Relaxed structures: Fm-3m SnTe(110) on P2/c MgWO4(010)

3 cells of SnTe(110) on 4 of MgWO4(010), with [1-10] along [100]; the film is strained by +4.1% and +3.1% in the plane and −2.8% along its normal. The learned potential PET-MAD placed the film on the substrate, for up to three pairs of terminations. DFT then relaxed up to 6 Å on each side of the interface, with the rest of the substrate held and the rest of the film rigid, and the same atoms of each slab alone.

The interface (32 Mg, 128 O, 30 Sn, 30 Te and 32 W atoms), relaxed in r2SCAN+rVV10:
252
Lattice="4.658 0 0 0.1501 19.63 0 0 0 57.6" pbc="T T F"
O 3.467 2.796 6.981
O 1.235 4.578 6.977
O 3.505 7.704 6.981
O 1.273 9.485 6.977
O 3.542 12.611 6.981
O 1.31 14.393 6.977
O 3.58 17.519 6.981
O 1.348 19.3 6.977
Mg 4.661 1.234 7.526
Mg 4.698 6.141 7.526
Mg 4.736 11.049 7.526
Mg 4.773 15.957 7.526
W 2.349 3.686 8.039
W 2.386 8.594 8.039
W 2.424 13.501 8.039
W 2.462 18.409 8.039
O 3.353 0.274 8.559
O 1.312 2.193 8.561
O 3.391 5.181 8.559
O 1.349 7.1 8.561
O 3.428 10.089 8.559
O 1.387 12.008 8.561
O 3.466 14.996 8.559
O 1.424 16.915 8.561
O 3.372 2.739 9.743
O 1.337 4.63 9.739
O 3.409 7.646 9.743
O 1.375 9.537 9.739
O 3.446 12.553 9.743
O 1.412 14.445 9.739
O 3.484 17.461 9.743
O 1.45 19.352 9.739
W 2.339 1.23 10.21
W 2.376 6.137 10.21
W 2.414 11.044 10.21
W 2.451 15.952 10.21
Mg 0.028 3.682 11.002
Mg 0.066 8.589 11.002
Mg 0.103 13.497 11.002
Mg 0.141 18.404 11.002
O 3.526 0.475 11.313
O 1.146 1.978 11.311
O 3.563 5.383 11.313
O 1.184 6.886 11.311
O 3.601 10.29 11.313
O 1.221 11.793 11.311
O 3.638 15.198 11.313
O 1.259 16.701 11.311
O 3.554 2.936 12.671
O 1.161 4.426 12.671
O 3.591 7.843 12.671
O 1.198 9.333 12.671
O 3.629 12.751 12.671
O 1.236 14.241 12.671
O 3.666 17.658 12.671
O 1.273 19.148 12.671
Mg 0.009 1.227 12.949
Mg 0.047 6.134 12.949
Mg 0.084 11.042 12.949
Mg 0.122 15.949 12.949
W 2.357 3.681 13.781
W 2.395 8.588 13.781
W 2.432 13.496 13.781
W 2.47 18.403 13.781
O 3.345 0.318 14.208
O 1.331 2.136 14.208
O 3.383 5.225 14.208
O 1.369 7.044 14.208
O 3.42 10.133 14.208
O 1.407 11.951 14.208
O 3.458 15.04 14.208
O 1.444 16.859 14.208
O 3.364 2.771 15.419
O 1.35 4.59 15.419
O 3.401 7.679 15.419
O 1.388 9.497 15.419
O 3.439 12.586 15.419
O 1.425 14.405 15.419
O 3.477 17.494 15.419
O 1.463 19.312 15.419
W 2.338 1.227 15.846
W 2.376 6.134 15.846
W 2.413 11.042 15.846
W 2.451 15.949 15.846
Mg 0.028 3.681 16.678
Mg 0.066 8.588 16.678
Mg 0.103 13.496 16.678
Mg 0.141 18.403 16.678
O 3.535 0.482 16.955
O 1.142 1.972 16.955
O 3.572 5.389 16.955
O 1.179 6.88 16.955
O 3.61 10.297 16.955
O 1.217 11.787 16.955
O 3.647 15.204 16.955
O 1.254 16.695 16.955
O 3.554 2.936 18.323
O 1.161 4.426 18.323
O 3.591 7.843 18.323
O 1.198 9.333 18.323
O 3.629 12.751 18.323
O 1.236 14.241 18.323
O 3.666 17.658 18.323
O 1.273 19.148 18.323
Mg 0.009 1.227 18.6
Mg 0.047 6.134 18.6
Mg 0.084 11.042 18.6
Mg 0.122 15.949 18.6
W 2.357 3.681 19.432
W 2.395 8.588 19.432
W 2.432 13.496 19.432
W 2.47 18.403 19.432
O 3.345 0.318 19.859
O 1.331 2.136 19.859
O 3.383 5.225 19.859
O 1.369 7.044 19.859
O 3.42 10.133 19.859
O 1.407 11.951 19.859
O 3.458 15.04 19.859
O 1.444 16.859 19.859
O 3.364 2.771 21.07
O 1.35 4.59 21.07
O 3.401 7.679 21.07
O 1.388 9.497 21.07
O 3.439 12.586 21.07
O 1.425 14.405 21.07
O 3.477 17.494 21.07
O 1.463 19.312 21.07
W 2.338 1.227 21.497
W 2.376 6.134 21.497
W 2.413 11.042 21.497
W 2.451 15.949 21.497
Mg 0.028 3.681 22.329
Mg 0.066 8.588 22.329
Mg 0.103 13.496 22.329
Mg 0.141 18.403 22.329
O 3.535 0.482 22.606
O 1.142 1.972 22.606
O 3.572 5.389 22.606
O 1.179 6.88 22.606
O 3.61 10.297 22.606
O 1.217 11.787 22.606
O 3.647 15.204 22.606
O 1.254 16.695 22.606
O 3.561 2.936 23.961
O 1.186 4.439 23.966
O 3.598 7.858 24.008
O 1.217 9.337 24.013
O 3.61 12.739 24.009
O 1.229 14.221 23.992
O 3.646 17.647 23.954
O 1.271 19.152 23.955
Mg 0.01 1.226 24.264
Mg 0.066 6.145 24.278
Mg 4.741 11.041 24.298
Mg 4.761 15.936 24.271
W 2.368 3.678 25.067
W 2.404 8.593 25.121
W 2.417 13.488 25.11
W 2.46 18.397 25.057
O 3.347 0.284 25.509
O 1.339 2.163 25.506
O 3.426 5.193 25.535
O 1.407 7.051 25.546
O 3.427 15.021 25.531
O 1.406 16.888 25.513
O 3.426 10.122 25.581
O 1.399 11.957 25.578
O 3.409 2.705 26.691
O 1.378 4.606 26.709
O 1.368 14.446 26.74
O 3.458 17.464 26.688
O 1.429 19.365 26.685
O 3.464 7.629 26.769
O 1.387 9.507 26.797
O 3.443 12.569 26.792
W 2.35 1.214 27.193
W 2.441 6.103 27.216
W 2.398 15.969 27.206
W 2.417 11.041 27.264
Mg 4.778 18.406 27.734
Mg 0.057 3.651 27.754
Mg 0.083 8.561 27.934
Mg 4.751 13.535 27.907
O 3.44 0.32 28.274
O 1.245 2.106 28.257
O 3.531 5.208 28.323
O 1.286 6.922 28.273
O 3.532 15.135 28.267
O 1.299 16.862 28.285
O 3.546 10.2 28.351
O 1.28 11.885 28.36
Sn 0.177 5.024 31
Te 0.33 14.265 30.993
Te 0.089 7.908 31.055
Sn 0.318 11.368 31.066
Te 0.14 1.28 31.187
Sn 0.234 18.036 31.199
Te 2.552 4.628 32.96
Sn 2.634 14.426 32.979
Sn 2.474 1.459 33.085
Sn 2.515 7.999 33.059
Te 2.6 11.121 33.077
Te 2.552 17.638 33.086
Sn 0.121 4.76 35.426
Te 0.142 7.708 35.391
Sn 0.258 11.303 35.43
Te 0.271 14.249 35.372
Te 0.145 1.15 35.46
Sn 0.298 17.845 35.469
Sn 2.477 1.217 37.54
Te 2.502 4.489 37.54
Sn 2.527 7.76 37.54
Te 2.552 11.032 37.54
Sn 2.577 14.304 37.54
Te 2.602 17.575 37.54
Te 0.148 1.217 39.717
Sn 0.173 4.489 39.717
Te 0.198 7.76 39.717
Sn 0.223 11.032 39.717
Te 0.248 14.304 39.717
Sn 0.273 17.575 39.717
Sn 2.477 1.217 41.895
Te 2.502 4.489 41.895
Sn 2.527 7.76 41.895
Te 2.552 11.032 41.895
Sn 2.577 14.304 41.895
Te 2.602 17.575 41.895
Te 0.148 1.217 44.072
Sn 0.173 4.489 44.072
Te 0.198 7.76 44.072
Sn 0.223 11.032 44.072
Te 0.248 14.304 44.072
Sn 0.273 17.575 44.072
Sn 2.477 1.217 46.249
Te 2.502 4.489 46.249
Sn 2.527 7.76 46.249
Te 2.552 11.032 46.249
Sn 2.577 14.304 46.249
Te 2.602 17.575 46.249
Te 0.149 1.132 48.621
Sn 0.175 4.489 48.648
Te 0.199 7.675 48.621
Sn 0.225 11.033 48.648
Te 0.249 14.219 48.621
Sn 0.275 17.576 48.648
Sn 2.483 1.442 50.555
Te 2.491 4.348 50.623
Sn 2.533 7.985 50.555
Te 2.541 10.892 50.623
Sn 2.583 14.528 50.555
Te 2.591 17.435 50.623

The strained slab of Fm-3m SnTe(110) alone (30 Sn and 30 Te atoms), relaxed in r2SCAN+rVV10:
60
Lattice="4.658 0 0 0.1501 19.63 0 0 0 33.6" pbc="T T F"
Te 0.147 1.176 6.994
Te 0.197 7.72 6.994
Te 0.247 14.264 6.993
Sn 0.185 4.84 7.118
Sn 0.235 11.384 7.117
Sn 0.285 17.927 7.117
Sn 2.485 1.332 8.962
Te 2.51 4.507 9.046
Sn 2.534 7.875 8.962
Te 2.56 11.05 9.046
Sn 2.584 14.419 8.962
Te 2.61 17.593 9.046
Te 0.15 1.153 11.374
Sn 0.194 4.755 11.437
Te 0.2 7.696 11.374
Sn 0.244 11.298 11.437
Te 0.25 14.239 11.374
Sn 0.294 17.841 11.437
Sn 2.486 1.254 13.515
Te 2.511 4.525 13.515
Sn 2.536 7.797 13.515
Te 2.562 11.069 13.515
Sn 2.587 14.34 13.515
Te 2.611 17.612 13.515
Te 0.158 1.254 15.692
Sn 0.182 4.525 15.692
Te 0.207 7.797 15.692
Sn 0.233 11.069 15.692
Te 0.258 14.34 15.692
Sn 0.282 17.612 15.692
Sn 2.486 1.254 17.869
Te 2.511 4.525 17.869
Sn 2.536 7.797 17.869
Te 2.562 11.069 17.869
Sn 2.587 14.34 17.869
Te 2.611 17.612 17.869
Te 0.158 1.254 20.046
Sn 0.182 4.525 20.046
Te 0.207 7.797 20.046
Sn 0.233 11.069 20.046
Te 0.258 14.34 20.046
Sn 0.282 17.612 20.046
Sn 2.486 1.254 22.223
Te 2.511 4.525 22.223
Sn 2.536 7.797 22.223
Te 2.562 11.069 22.223
Sn 2.587 14.34 22.223
Te 2.611 17.612 22.223
Te 0.158 1.169 24.595
Sn 0.184 4.526 24.622
Te 0.208 7.712 24.595
Sn 0.234 11.069 24.622
Te 0.258 14.255 24.595
Sn 0.284 17.613 24.622
Sn 2.493 1.478 26.53
Sn 2.543 8.022 26.53
Sn 2.593 14.565 26.53
Te 2.5 4.385 26.597
Te 2.55 10.928 26.597
Te 2.6 17.472 26.597
